Relaxed crystal structures

Fe2CoPt (P4/mmm), relaxed in r2SCAN:
{"group": "P4/mmm", "cell": {"a": 2.793, "c": 13.027}, "sites": [["Fe", "1c", 0.5, 0.5, 0], ["Pt", "2g", 0, 0, 0.1426], ["Fe", "2h", 0.5, 0.5, 0.2776], ["Co", "2g", 0, 0, 0.3889], ["Fe", "1d", 0.5, 0.5, 0.5]]}

Fe2NiPt (P4/mmm), relaxed in r2SCAN:
{"group": "P4/mmm", "cell": {"a": 2.654, "c": 7.175}, "sites": [["Pt", "1a", 0, 0, 0], ["Ni", "1b", 0, 0, 0.5], ["Fe", "2h", 0.5, 0.5, 0.2669]]}
